Relaxed structures from a DFT study of Ge on Zr's site in HfZrO4 (P21)

They can include metastable forms and reference structures, such as a clean host or a free molecule. Learned potentials proposed many of the starting structures, and made any amorphous part.

A periodic cell (GeHf32O128Zr31, charge +2), relaxed in r2SCAN:
192
Lattice="10.1016 -10.1551 -0.0009 -10.1016 -10.1551 0.0009 -10.097 0 -10.5312" pbc="T T T"
Hf -8.944 -15.134 -10.446
Hf -19.047 -10.101 -10.362
Hf -8.914 -10.149 -10.364
Hf -3.898 -10.147 -10.359
Hf -13.967 -5.082 -10.363
Hf -8.925 -5.073 -10.354
Hf -13.967 -15.208 -10.338
Hf -13.888 -10.235 -10.349
O -12.924 -11.976 -9.807
O -7.896 -11.938 -9.83
O -2.83 -11.924 -9.825
O -12.991 -6.898 -9.842
O -7.877 -6.833 -9.79
O -2.723 -6.788 -9.774
O -7.82 -1.62 -9.743
O -0.315 -8.973 -9.385
O -10.343 -14.045 -9.345
O -5.242 -13.977 -9.347
O -15.256 -8.973 -9.318
O -10.277 -8.886 -9.34
O -5.252 -8.867 -9.333
O -10.289 -3.8 -9.324
O -5.242 -3.807 -9.323
O -5.292 -16.567 -9.124
O -10.27 -11.459 -9.121
O -15.297 -11.447 -9.093
O -5.23 -11.42 -9.125
O -0.141 -11.434 -9.114
O -10.296 -6.346 -9.11
O -5.196 -6.345 -9.107
O -9.784 -16.654 -8.984
O -7.924 -19.186 -8.704
O -7.903 -14.508 -8.708
O -12.976 -14.525 -8.587
O -2.896 -14.535 -8.616
O -12.938 -9.438 -8.611
O -7.934 -9.431 -8.605
O -2.927 -9.437 -8.611
O -7.924 -4.313 -8.613
Zr -8.892 -12.699 -8.059
Zr -3.857 -12.684 -8.064
Zr -8.92 -7.602 -8.054
Zr -13.953 -12.709 -8.029
Zr -13.945 -7.629 -8.044
Zr -3.865 -7.603 -8.042
Zr -8.92 -2.522 -8.045
Ge -8.891 -17.816 -7.851
Zr -6.25 -15.203 -7.754
Zr -16.366 -10.148 -7.76
Zr -1.196 -10.125 -7.781
Zr -11.247 -15.282 -7.725
Zr -11.257 -10.157 -7.73
Zr -6.228 -10.13 -7.731
Zr -6.239 -5.067 -7.725
Zr -11.28 -5.041 -7.721
O -7.378 -17.028 -7.248
O -12.262 -11.958 -7.17
O -7.213 -11.964 -7.186
O -2.153 -11.987 -7.2
O -12.277 -6.869 -7.189
O -2.141 -6.917 -7.19
O -7.241 -1.765 -7.16
O -7.232 -6.875 -7.132
O 0.239 -8.775 -6.767
O -9.919 -13.966 -6.698
O -4.878 -13.958 -6.682
O -15.008 -8.89 -6.71
O -9.926 -8.877 -6.662
O -4.866 -8.866 -6.657
O -9.922 -3.774 -6.652
O -4.884 -3.797 -6.651
O -4.946 -16.503 -6.478
O -14.982 -11.404 -6.468
O -9.889 -11.426 -6.456
O -4.849 -11.41 -6.462
O 0.178 -11.36 -6.46
O -9.903 -6.328 -6.451
O -4.857 -6.335 -6.439
O 0.144 -6.321 -6.375
O -7.274 -14.456 -6.006
O -2.215 -14.472 -5.966
O -12.326 -9.375 -5.99
O -7.256 -9.387 -5.962
O -2.159 -9.406 -5.986
O 2.826 -9.397 -6.019
O -7.27 -4.299 -5.97
O -2.196 -4.336 -5.997
Hf -11.309 -7.595 -5.459
Hf -6.256 -17.777 -5.44
Hf -11.267 -12.696 -5.447
Hf -6.215 -12.678 -5.438
Hf -1.177 -12.667 -5.431
Hf -6.225 -7.606 -5.413
Hf -1.181 -7.596 -5.409
Hf -6.229 -2.511 -5.434
Hf -8.926 -15.221 -5.095
Hf -3.903 -15.229 -5.108
Hf -8.919 -10.155 -5.098
Hf 1.19 -10.15 -5.089
Hf -13.986 -10.143 -5.114
Hf -3.853 -10.141 -5.098
Hf -8.934 -5.046 -5.083
Hf -3.87 -5.05 -5.101
O -2.887 -17.027 -4.594
O -2.833 -11.923 -4.552
O 2.209 -11.917 -4.551
O 2.198 -6.861 -4.578
O -2.86 -6.839 -4.569
O -2.84 -1.785 -4.572
O -7.87 -11.911 -4.543
O -7.874 -6.842 -4.429
O -5.256 -13.944 -4.076
O -0.199 -13.948 -4.057
O -10.326 -8.872 -4.072
O -5.235 -8.872 -4.064
O -0.17 -8.876 -4.107
O 4.842 -8.863 -4.106
O -5.25 -3.777 -4.054
O -0.192 -3.795 -4.073
O -5.252 -16.482 -3.855
O -0.231 -16.486 -3.884
O -10.271 -11.414 -3.858
O -5.209 -11.409 -3.857
O -0.167 -11.414 -3.851
O 4.874 -11.403 -3.87
O -5.266 -6.325 -3.828
O -0.185 -6.338 -3.813
O -2.915 -19.613 -3.359
O -2.926 -14.523 -3.358
O 2.172 -14.49 -3.352
O -2.86 -9.396 -3.37
O 2.177 -9.413 -3.363
O -2.895 -4.349 -3.353
O -7.938 -14.504 -3.347
O -7.951 -9.391 -3.343
Zr -9.071 -7.633 -2.861
Zr -3.891 -17.753 -2.807
Zr -8.918 -12.683 -2.787
Zr -3.872 -12.683 -2.792
Zr 1.198 -12.665 -2.791
Zr -3.851 -7.581 -2.82
Zr 1.189 -7.591 -2.788
Zr -3.854 -2.495 -2.81
Zr -6.236 -15.2 -2.455
Zr -1.236 -15.215 -2.462
Zr -11.322 -10.174 -2.478
Zr -6.254 -10.168 -2.484
Zr -1.175 -10.138 -2.478
Zr 3.866 -10.128 -2.475
Zr -1.188 -5.056 -2.458
Zr -6.191 -4.962 -2.479
O -2.188 -17.075 -1.949
O -7.22 -11.971 -1.901
O -2.172 -11.955 -1.903
O 2.898 -11.936 -1.922
O -2.172 -6.888 -1.905
O 2.88 -6.868 -1.905
O -2.146 -1.835 -1.92
O -7.412 -6.795 -1.68
O -4.883 -13.944 -1.395
O 0.172 -13.943 -1.404
O -9.931 -8.885 -1.418
O -4.832 -8.894 -1.428
O 0.174 -8.868 -1.424
O 5.209 -8.865 -1.414
O -4.855 -3.78 -1.407
O 0.168 -3.794 -1.402
O -4.849 -16.485 -1.173
O 0.076 -16.457 -1.168
O -9.907 -11.403 -1.174
O -4.862 -11.418 -1.184
O 0.199 -11.412 -1.199
O 5.254 -11.408 -1.205
O -4.895 -6.341 -1.218
O 0.187 -6.334 -1.173
O 2.823 -14.377 -0.771
O -2.232 -14.446 -0.73
O -7.218 -9.415 -0.715
O -2.182 -9.419 -0.704
O 2.834 -9.382 -0.707
O 7.85 -9.395 -0.743
O -2.215 -4.325 -0.69
O 2.822 -4.281 -0.689
Hf -1.199 -17.829 -0.181
O 2.351 -16.902 -0.23
Hf -1.166 -12.688 -0.176
Hf 3.879 -12.663 -0.165
Hf -1.176 -7.614 -0.164
Hf 3.872 -7.597 -0.166
Hf -1.165 -2.53 -0.156
Hf -6.225 -12.667 -0.141
Hf -5.998 -7.783 -0.14

A periodic cell (GeHf16O64Zr15, charge +2), relaxed in r2SCAN:
96
Lattice="-0.0046 0 10.5321 10.0993 0 5.2652 -0.0023 10.1551 5.266" pbc="T T T"
O 2.079 0.77 1.902
Ge 0.911 2.205 2.313
Zr 3.861 0.015 2.795
O 0.169 1.382 3.744
O 5.235 1.263 3.888
O 0.188 6.374 3.866
O 0.096 3.887 4.211
O 2.809 0.872 4.491
O 2.827 5.805 4.498
O 7.911 0.747 4.552
Hf 3.932 2.452 5.257
Hf 1.214 0.008 5.425
Hf 1.166 5.096 5.446
O 2.242 3.315 5.919
O 7.244 3.275 5.965
O 2.23 8.384 5.985
O 9.886 1.226 6.416
O 4.899 1.232 6.502
O 4.853 6.32 6.459
O 4.876 3.773 6.734
O 7.219 0.701 7.184
O 2.24 0.784 7.151
O 7.198 5.747 7.19
O 2.179 5.825 7.189
Zr 1.197 2.546 7.749
Zr 1.182 7.634 7.747
Zr 6.281 2.545 7.762
Zr 6.248 7.589 7.753
Zr 8.952 5.046 8.111
Zr 3.857 5.095 8.088
O 7.948 3.238 8.626
O 2.857 8.399 8.641
O 7.924 8.352 8.627
O 2.833 3.305 8.764
O 0.178 1.277 9.086
O 5.264 1.257 9.148
O 5.206 6.347 9.141
O 0.181 6.37 9.158
O 5.28 3.804 9.338
O 0.184 8.935 9.349
O 5.219 8.892 9.341
O 0.175 3.818 9.424
O 7.932 0.716 9.835
O 2.857 0.772 9.827
O 7.888 5.845 9.813
O 2.81 5.872 9.824
Hf 4.013 2.5 10.332
Hf 8.925 2.56 10.4
Hf 3.863 7.634 10.369
Hf 8.934 7.612 10.364
Hf 1.144 5.142 10.713
Hf 6.247 5.086 10.71
Hf 6.256 10.119 10.691
O 7.257 3.299 11.253
O 2.229 8.445 11.258
O 7.27 8.363 11.254
O 2.374 3.383 11.386
O 9.956 1.262 11.681
O 4.855 6.357 11.739
O 4.856 1.252 11.756
O 9.892 6.346 11.75
O 4.887 3.817 11.945
O 9.931 8.873 11.933
O 9.94 3.795 12.037
O 4.882 8.875 11.951
O 7.226 0.752 12.447
O 2.186 5.903 12.391
O 7.209 5.797 12.455
O 2.459 3.292 12.902
Zr 6.213 2.545 13.015
Zr 1.181 7.634 13.012
Zr 6.24 7.621 13.012
Zr 3.875 5.182 13.26
Zr 3.88 10.128 13.35
Zr 8.866 10.105 13.326
Zr 8.906 5.105 13.353
O 7.868 3.3 13.918
O 7.945 8.306 13.899
O 2.875 8.352 13.908
O 5.236 6.337 14.389
O 4.965 3.785 14.598
O 0.183 8.893 14.591
O 5.247 8.873 14.623
O 7.875 5.828 15.114
Hf 8.89 2.531 15.599
Hf 3.884 7.596 15.646
Hf 8.927 7.62 15.652
Hf 1.198 10.11 15.915
Hf 6.21 5.058 15.98
Hf 6.255 10.125 15.993
O 7.265 8.363 16.529
O 9.872 6.296 17.013
O 4.877 8.868 17.227
O 9.927 8.871 17.205
O 10.047 3.656 17.317
Zr 8.912 10.151 18.571

A periodic cell (GeHf16O64Zr15, charge +2), relaxed in r2SCAN:
96
Lattice="-0.0046 0 10.5321 10.0993 0 5.2652 -0.0023 10.1551 5.266" pbc="T T T"
O 2.22 0.547 1.794
Ge 1.107 2.808 2.826
O 2.715 3.364 3.422
O 0.292 1.425 3.699
O 0.168 6.347 3.844
O 5.27 1.296 3.879
O 0.17 3.844 4.172
O 7.871 0.734 4.496
O 2.871 0.791 4.51
O 2.822 5.88 4.553
Hf 3.865 2.552 5.12
Hf 1.227 0.012 5.407
Hf 6.239 0.004 5.445
Hf 1.192 5.125 5.483
O 2.189 8.369 5.946
O 7.327 3.345 5.986
O 2.255 3.349 6.079
O 9.774 1.183 6.367
O 4.852 1.29 6.463
O 4.844 6.346 6.453
O 4.877 3.807 6.679
O 7.181 0.728 7.174
O 2.192 0.762 7.15
O 2.16 5.827 7.215
O 7.194 5.779 7.178
Zr 1.177 2.557 7.739
Zr 6.261 2.573 7.713
Zr 6.244 7.591 7.726
Zr 1.199 7.673 7.7
Zr 8.952 0.066 7.973
Zr 3.849 5.075 8.083
Zr 8.898 5.096 8.071
Zr 4.001 10.138 8.111
O 7.984 3.252 8.589
O 7.948 8.32 8.582
O 2.89 8.39 8.614
O 2.75 3.323 8.897
O 0.159 1.277 9.059
O 5.246 1.289 9.146
O 5.194 6.343 9.122
O 0.17 6.411 9.131
O 5.246 3.793 9.303
O 5.266 8.888 9.319
O 0.195 8.99 9.285
O 0.136 3.843 9.447
O 2.861 0.703 9.762
O 7.963 0.755 9.795
O 7.869 5.821 9.801
O 2.812 5.861 9.835
Hf 3.968 2.41 10.322
Hf 8.923 7.618 10.347
Hf 8.876 2.549 10.396
Hf 3.869 7.625 10.364
Hf 1.105 0.025 10.613
Hf 1.073 5.245 10.639
Hf 6.184 5.092 10.684
O 7.191 3.297 11.213
O 2.199 8.381 11.223
O 7.257 8.362 11.219
O 9.951 1.281 11.648
O 4.838 6.352 11.73
O 9.89 6.351 11.732
O 4.883 1.223 11.753
O 2.13 1.972 11.896
O 4.709 3.78 11.89
O 4.873 8.883 11.91
O 9.923 8.877 11.895
O 9.907 3.807 12.001
O 0.204 3.795 12.096
O 7.244 0.778 12.4
O 2.148 5.78 12.386
O 7.178 5.769 12.435
Zr 6.201 2.58 12.986
Zr 1.179 7.624 13.003
Zr 6.242 7.634 12.996
Zr 3.835 5.147 13.336
Zr 8.874 5.104 13.339
Zr 3.869 10.142 13.297
O 2.897 8.315 13.84
O 7.943 8.367 13.845
O 7.89 3.274 13.869
O 5.221 6.368 14.391
O 5.162 3.826 14.58
O 0.188 8.888 14.56
O 5.252 8.906 14.584
O 7.865 5.886 15.075
Hf 8.891 2.47 15.599
Hf 3.875 7.647 15.63
Hf 8.915 7.696 15.58
Hf 6.209 5.101 15.95
Hf 6.275 10.141 15.949
O 7.272 8.396 16.507
O 9.83 6.359 16.979
O 4.9 8.874 17.198
O 9.941 8.894 17.168
Zr 8.898 10.145 18.533

A periodic cell (GeHf16O64Zr15, charge +2), relaxed in HSE06:
96
Lattice="-0.0046 0 10.5321 10.0993 0 5.2652 -0.0023 10.1551 5.266" pbc="T T T"
O 2.188 0.684 1.904
Ge 1.415 2.259 2.388
O 0.343 3.803 2.773
O 2.813 3.049 3.308
O 0.318 1.367 3.745
O 5.266 1.249 3.848
O 0.155 6.363 3.866
O 0.109 3.854 4.186
O 7.904 0.64 4.491
O 2.82 5.818 4.512
O 2.919 0.663 4.569
Hf 3.832 2.495 5.089
Hf 1.21 5.163 5.523
O 2.168 8.383 5.944
O 2.225 3.347 6.007
O 7.369 3.391 6.016
O 4.835 6.348 6.439
O 4.884 1.269 6.474
O 10.038 1.519 6.46
O 4.906 3.801 6.685
O 2.204 0.775 7.144
O 7.303 0.809 7.101
O 7.173 5.843 7.149
O 2.188 5.871 7.19
Zr 1.188 2.514 7.709
Zr 6.24 2.553 7.728
Zr 6.212 7.63 7.706
Zr 1.171 7.689 7.723
Zr 8.961 0.077 8.038
Zr 3.884 5.086 8.041
Zr 8.769 5.174 8.134
Zr 3.913 10.135 8.071
O 7.906 3.314 8.636
O 2.88 8.341 8.6
O 7.932 8.295 8.573
O 2.756 3.349 8.702
O 0.134 1.253 9.03
O 5.22 1.284 9.11
O 5.218 6.344 9.092
O 0.199 6.363 9.108
O 5.187 3.803 9.319
O 0.18 8.928 9.292
O 5.246 8.875 9.305
O 0.036 3.822 9.519
O 2.831 0.774 9.782
O 7.924 0.757 9.768
O 2.875 5.83 9.807
O 7.86 5.868 9.826
Hf 3.83 2.535 10.361
Hf 8.847 2.486 10.391
Hf 3.881 7.621 10.362
Hf 8.925 7.661 10.359
Hf 1.154 0.029 10.624
Hf 1.256 5.087 10.649
Hf 6.183 5.079 10.697
Hf 1.214 10.13 10.661
Hf 6.203 10.124 10.705
O 7.2 3.277 11.226
O 2.199 8.352 11.232
O 7.235 8.354 11.242
O 2.036 3.215 11.354
O 9.921 1.221 11.667
O 4.839 1.262 11.723
O 4.855 6.339 11.73
O 9.895 6.406 11.762
O 4.804 3.8 11.919
O 4.883 8.883 11.944
O 9.908 9.004 11.9
O 9.929 3.813 11.975
O 7.234 0.75 12.395
O 2.208 5.831 12.398
O 7.216 5.779 12.439
Zr 6.172 2.531 12.966
Zr 1.193 7.573 13
Zr 6.259 7.598 13.007
Zr 3.827 5.055 13.313
Zr 3.876 10.154 13.308
Zr 8.892 5.085 13.361
O 7.849 3.258 13.85
O 2.845 8.366 13.862
O 7.937 8.388 13.86
O 5.183 6.332 14.353
O 5.155 3.79 14.588
O 0.178 8.9 14.558
O 5.222 8.884 14.576
O 7.838 5.885 15.034
Hf 8.785 2.402 15.517
Hf 3.85 7.622 15.603
Hf 8.917 7.6 15.599
Hf 6.188 5.085 15.931
Hf 6.214 10.148 15.942
O 7.261 8.396 16.497
O 9.865 6.141 16.976
O 9.933 8.793 17.178
O 4.868 8.891 17.182
Zr 8.902 10.085 18.501

A periodic cell (GeHf16O64Zr15), relaxed in HSE06:
96
Lattice="-0.0046 0 10.5321 10.0993 0 5.2652 -0.0023 10.1551 5.266" pbc="T T T"
O 2.186 0.78 1.914
Ge 1.307 2.401 2.307
O 2.659 3.202 3.307
O 0.266 1.481 3.673
O 5.226 1.253 3.815
O 0.173 6.396 3.844
O 2.885 0.697 4.542
O 7.899 0.739 4.525
O 2.84 5.814 4.555
Hf 3.803 2.504 5.077
Hf 1.212 0.003 5.416
Hf 1.164 5.089 5.468
O 2.189 3.292 5.994
O 7.285 3.325 5.993
O 2.216 8.388 5.985
O 4.86 1.27 6.442
O 9.976 1.273 6.414
O 4.857 6.343 6.461
O 4.869 3.807 6.691
O 7.257 0.759 7.142
O 2.198 0.732 7.17
O 2.174 5.831 7.215
O 7.21 5.786 7.188
Zr 6.225 2.553 7.726
Zr 1.171 7.632 7.734
Zr 6.254 7.586 7.734
Zr 1.194 2.53 7.752
Zr 8.959 0.069 8.021
Zr 3.886 10.129 8.044
Zr 8.939 5.042 8.11
Zr 3.85 5.077 8.071
O 2.848 3.278 8.643
O 7.872 3.264 8.626
O 2.87 8.332 8.607
O 7.918 8.371 8.6
O 0.158 1.27 9.067
O 5.247 1.259 9.096
O 5.195 6.346 9.107
O 0.176 6.372 9.126
O 5.222 3.805 9.335
O 5.228 8.874 9.326
O 0.191 8.964 9.301
O 0.119 3.812 9.447
O 10.061 3.983 9.569
O 2.864 0.736 9.797
O 7.97 0.726 9.785
O 7.853 5.886 9.805
O 2.845 5.785 9.858
Hf 3.889 2.517 10.362
Hf 8.911 2.559 10.378
Hf 3.864 7.599 10.367
Hf 8.914 7.625 10.353
Hf 6.222 5.084 10.697
Hf 6.219 10.143 10.688
Hf 1.188 5.028 10.766
O 2.193 8.37 11.234
O 7.239 8.365 11.241
O 2.186 3.18 11.272
O 7.238 3.308 11.255
O 4.881 1.246 11.711
O 9.946 1.262 11.675
O 4.856 6.336 11.74
O 9.895 6.359 11.745
O 9.929 8.904 11.927
O 4.846 3.792 11.959
O 4.88 8.879 11.951
O 9.942 3.8 12.092
O 0.027 3.717 12.208
O 7.253 0.758 12.41
O 2.183 5.835 12.456
O 7.221 5.801 12.454
Zr 6.222 2.539 12.992
Zr 1.174 7.62 12.999
Zr 6.253 7.609 13.008
Zr 3.821 5.06 13.326
Zr 3.876 10.146 13.314
Zr 8.902 5.089 13.365
O 7.866 3.284 13.908
O 2.861 8.349 13.877
O 7.938 8.364 13.863
O 5.202 6.329 14.366
O 5.124 3.786 14.597
O 0.18 8.904 14.571
O 5.239 8.874 14.59
O 7.868 5.861 15.084
Hf 8.889 2.492 15.635
Hf 3.871 7.603 15.62
Hf 8.931 7.628 15.611
Hf 1.185 10.14 15.921
Hf 6.264 10.139 15.943
Hf 6.207 5.074 15.968
O 7.261 8.364 16.508
O 9.886 6.287 16.998
O 4.898 8.875 17.21
O 9.924 8.869 17.194
Zr 8.911 10.15 18.555

A periodic cell (GeHf16O64Zr15, charge -1, net moment 1 μB), relaxed in HSE06:
96
Lattice="-0.0046 0 10.5321 10.0993 0 5.2652 -0.0023 10.1551 5.266" pbc="T T T"
O 2.214 0.724 1.927
Ge 1.484 2.381 2.373
O 2.904 3.17 3.311
O 0.182 6.395 3.843
O 0.218 1.29 3.893
O 5.256 1.265 3.855
O 0.032 3.939 4.181
O 2.898 0.697 4.572
O 7.911 0.724 4.556
O 2.855 5.794 4.554
Hf 3.86 2.52 5.104
Hf 1.165 0.037 5.424
Hf 1.148 5.086 5.43
O 7.176 3.233 5.943
O 2.179 3.274 5.96
O 2.195 8.362 5.974
O 9.914 1.253 6.449
O 4.857 1.259 6.476
O 4.859 6.342 6.462
O 4.846 3.808 6.689
O 2.175 0.726 7.188
O 7.231 0.721 7.191
O 2.167 5.807 7.198
O 7.215 5.778 7.184
Zr 6.225 2.54 7.725
Zr 1.174 2.557 7.739
Zr 1.179 7.624 7.732
Zr 6.251 7.588 7.734
Zr 8.969 0.064 8.064
Zr 8.953 5.044 8.058
Zr 3.848 5.08 8.075
Zr 3.918 10.134 8.091
O 2.875 3.254 8.625
O 7.894 3.251 8.6
O 2.882 8.325 8.604
O 7.923 8.356 8.596
O 0.177 1.288 9.12
O 5.221 1.267 9.119
O 5.205 6.346 9.108
O 0.165 6.357 9.12
O 0.205 3.813 9.299
O 5.23 3.809 9.332
O 0.199 8.899 9.313
O 5.239 8.877 9.342
O 2.852 0.734 9.826
O 7.913 0.734 9.816
O 2.841 5.795 9.84
O 7.866 5.87 9.809
Hf 8.914 7.621 10.347
Hf 3.881 2.528 10.361
Hf 8.941 2.554 10.35
Hf 3.857 7.602 10.37
Hf 1.149 0.006 10.687
Hf 1.123 5.061 10.736
Hf 6.229 5.081 10.695
Hf 6.24 10.154 10.715
O 7.245 3.294 11.246
O 7.237 8.35 11.238
O 2.188 8.362 11.235
O 2.165 3.227 11.267
O 4.867 1.263 11.739
O 4.857 6.341 11.734
O 9.897 6.361 11.736
O 9.906 1.298 11.759
O 4.861 3.805 11.943
O 9.928 8.895 11.945
O 9.927 3.823 11.991
O 4.872 8.879 11.964
O 7.221 0.736 12.446
O 2.165 5.798 12.457
O 7.217 5.8 12.456
Zr 6.234 2.553 12.998
Zr 1.165 7.644 12.983
Zr 6.243 7.621 13.007
Zr 8.911 0.032 13.333
Zr 3.846 5.071 13.322
Zr 8.912 5.085 13.337
Zr 3.858 10.15 13.331
O 7.911 3.276 13.89
O 2.869 8.333 13.878
O 7.927 8.355 13.869
O 5.212 6.345 14.37
O 5.201 3.808 14.591
O 0.177 8.912 14.579
O 5.229 8.882 14.605
O 7.889 5.835 15.091
Hf 3.865 7.603 15.627
Hf 8.922 7.637 15.613
Hf 8.939 2.565 15.662
Hf 6.218 5.063 15.968
Hf 6.235 10.15 15.963
O 7.24 8.354 16.504
O 9.926 6.411 17.005
O 9.747 3.919 17.067
O 4.884 8.875 17.227
O 9.913 8.927 17.198

A periodic cell (GeHf16O64Zr15, charge -2), relaxed in HSE06:
96
Lattice="-0.0046 0 10.5321 10.0993 0 5.2652 -0.0023 10.1551 5.266" pbc="T T T"
O 2.203 0.629 1.894
Ge 1.41 2.495 2.45
O 3.034 3.236 3.322
O 0.184 6.39 3.847
O 5.237 1.277 3.862
O 0.108 1.205 3.991
O 0.01 3.938 4.197
O 7.876 0.726 4.539
O 2.862 0.726 4.562
O 2.859 5.791 4.565
Hf 3.877 2.548 5.092
Hf 1.138 0.036 5.432
Hf 6.223 0.006 5.447
Hf 1.148 5.086 5.438
O 2.166 3.262 5.94
O 7.17 3.219 5.953
O 2.16 8.303 5.954
O 9.811 1.19 6.428
O 4.838 1.261 6.481
O 4.854 6.346 6.47
O 4.848 3.816 6.68
O 2.151 0.716 7.19
O 7.192 0.701 7.201
O 2.156 5.786 7.204
O 7.212 5.785 7.199
Zr 6.22 2.532 7.729
Zr 1.173 2.557 7.745
Zr 1.176 7.616 7.737
Zr 6.236 7.607 7.737
Zr 3.841 0.006 8.067
Zr 8.944 0.046 8.073
Zr 8.944 5.046 8.059
Zr 3.851 5.086 8.071
Zr 3.87 10.154 8.083
O 2.901 3.248 8.575
O 7.894 3.246 8.595
O 2.88 8.321 8.599
O 7.917 8.348 8.596
O 0.171 1.291 9.136
O 5.199 1.269 9.113
O 0.154 6.346 9.117
O 5.21 6.353 9.11
O 0.223 3.81 9.287
O 5.233 3.82 9.328
O 0.198 8.863 9.315
O 5.232 8.882 9.337
O 2.83 0.749 9.816
O 7.836 0.746 9.811
O 2.838 5.826 9.816
O 7.872 5.866 9.815
Hf 3.869 2.546 10.358
Hf 8.923 2.536 10.363
Hf 3.85 7.612 10.364
Hf 8.912 7.622 10.352
Hf 1.14 0.009 10.723
Hf 6.204 0.001 10.703
Hf 1.137 5.067 10.727
Hf 6.23 5.085 10.699
O 2.234 3.34 11.188
O 2.178 8.36 11.234
O 7.229 8.351 11.237
O 7.244 3.298 11.255
O 4.849 1.281 11.744
O 9.887 6.348 11.738
O 4.864 6.354 11.725
O 9.877 1.3 11.802
O 4.894 3.823 11.944
O 9.929 3.819 11.993
O 4.857 8.884 11.959
O 9.915 8.865 11.958
O 7.198 0.723 12.452
O 2.167 5.815 12.465
O 7.216 5.806 12.464
Zr 6.233 2.555 13.01
Zr 6.231 7.628 13.005
Zr 1.159 7.652 12.985
Zr 8.899 0.04 13.348
Zr 3.856 5.072 13.328
Zr 8.914 5.075 13.333
O 7.932 3.262 13.882
O 2.865 8.335 13.875
O 7.915 8.345 13.875
O 5.215 6.359 14.378
O 5.284 3.824 14.594
O 0.165 8.912 14.581
O 5.216 8.89 14.597
O 7.894 5.823 15.096
Hf 3.853 7.604 15.626
Hf 8.912 7.628 15.621
Hf 8.937 2.562 15.663
Hf 6.227 5.07 15.978
O 7.22 8.345 16.503
O 9.709 3.951 17.026
O 9.925 6.424 17.018
O 4.854 8.878 17.221
O 9.895 8.931 17.198

A periodic cell (GeHf16O64Zr15, charge +1, net moment 1 μB), relaxed in HSE06:
96
Lattice="-0.0046 0 10.5321 10.0993 0 5.2652 -0.0023 10.1551 5.266" pbc="T T T"
O 2.159 0.751 1.92
Ge 1.132 2.307 2.234
O 2.496 3.231 3.171
O 0.22 1.467 3.659
O 5.229 1.263 3.828
O 0.183 6.395 3.851
O 2.884 0.732 4.533
O 7.912 0.739 4.528
O 2.847 5.807 4.528
Hf 3.894 2.462 5.159
Hf 1.224 0.001 5.415
Hf 1.162 5.104 5.458
O 2.209 3.286 5.891
O 7.259 3.305 5.981
O 2.215 8.371 5.985
O 9.981 1.275 6.393
O 4.888 1.253 6.463
O 4.859 6.332 6.465
O 4.868 3.79 6.712
O 7.262 0.754 7.149
O 2.223 0.753 7.161
O 2.178 5.822 7.207
O 7.21 5.781 7.189
Zr 1.192 2.525 7.74
Zr 6.245 2.552 7.745
Zr 1.172 7.63 7.738
Zr 6.255 7.584 7.742
Zr 8.932 0.035 8.035
Zr 3.877 10.13 8.048
Zr 8.94 5.048 8.114
Zr 3.85 5.082 8.081
O 7.88 3.271 8.628
O 2.867 8.336 8.614
O 7.915 8.376 8.608
O 2.833 3.28 8.664
O 0.161 1.275 9.049
O 5.243 1.263 9.109
O 5.197 6.347 9.117
O 0.186 6.369 9.14
O 5.23 3.806 9.343
O 5.225 8.879 9.33
O 0.194 8.959 9.309
O 0.14 3.808 9.448
O 10.07 3.977 9.557
O 2.862 0.746 9.804
O 7.958 0.724 9.794
O 7.858 5.888 9.803
O 2.844 5.789 9.859
Hf 3.92 2.51 10.355
Hf 8.909 2.559 10.377
Hf 3.864 7.607 10.367
Hf 8.923 7.626 10.353
Hf 6.234 5.09 10.7
Hf 6.244 10.126 10.685
Hf 1.171 5.057 10.761
O 2.204 8.388 11.245
O 7.25 8.366 11.249
O 7.236 3.31 11.257
O 2.214 3.176 11.366
O 4.876 1.249 11.724
O 9.959 1.264 11.661
O 4.864 6.349 11.748
O 9.893 6.362 11.754
O 9.93 8.904 11.927
O 4.833 3.8 11.969
O 4.889 8.88 11.958
O 9.958 3.803 12.085
O 7.255 0.773 12.417
O 2.195 5.857 12.437
O 7.225 5.805 12.457
Zr 6.217 2.546 12.991
Zr 1.179 7.626 13.002
Zr 6.265 7.62 13.011
Zr 3.868 5.15 13.303
Zr 3.879 10.133 13.328
Zr 8.909 5.095 13.363
O 7.859 3.3 13.907
O 2.866 8.353 13.889
O 7.945 8.358 13.876
O 5.223 6.347 14.375
O 5.064 3.794 14.593
O 0.182 8.901 14.564
O 5.244 8.877 14.6
O 7.876 5.854 15.091
Hf 8.874 2.509 15.609
Hf 3.882 7.603 15.634
Hf 8.933 7.627 15.624
Hf 1.199 10.112 15.906
Hf 6.214 5.069 15.976
Hf 6.264 10.136 15.96
O 7.266 8.369 16.52
O 9.891 6.296 17.008
O 4.895 8.871 17.219
O 9.931 8.872 17.196
O 10.07 3.71 17.422
Zr 8.912 10.149 18.55
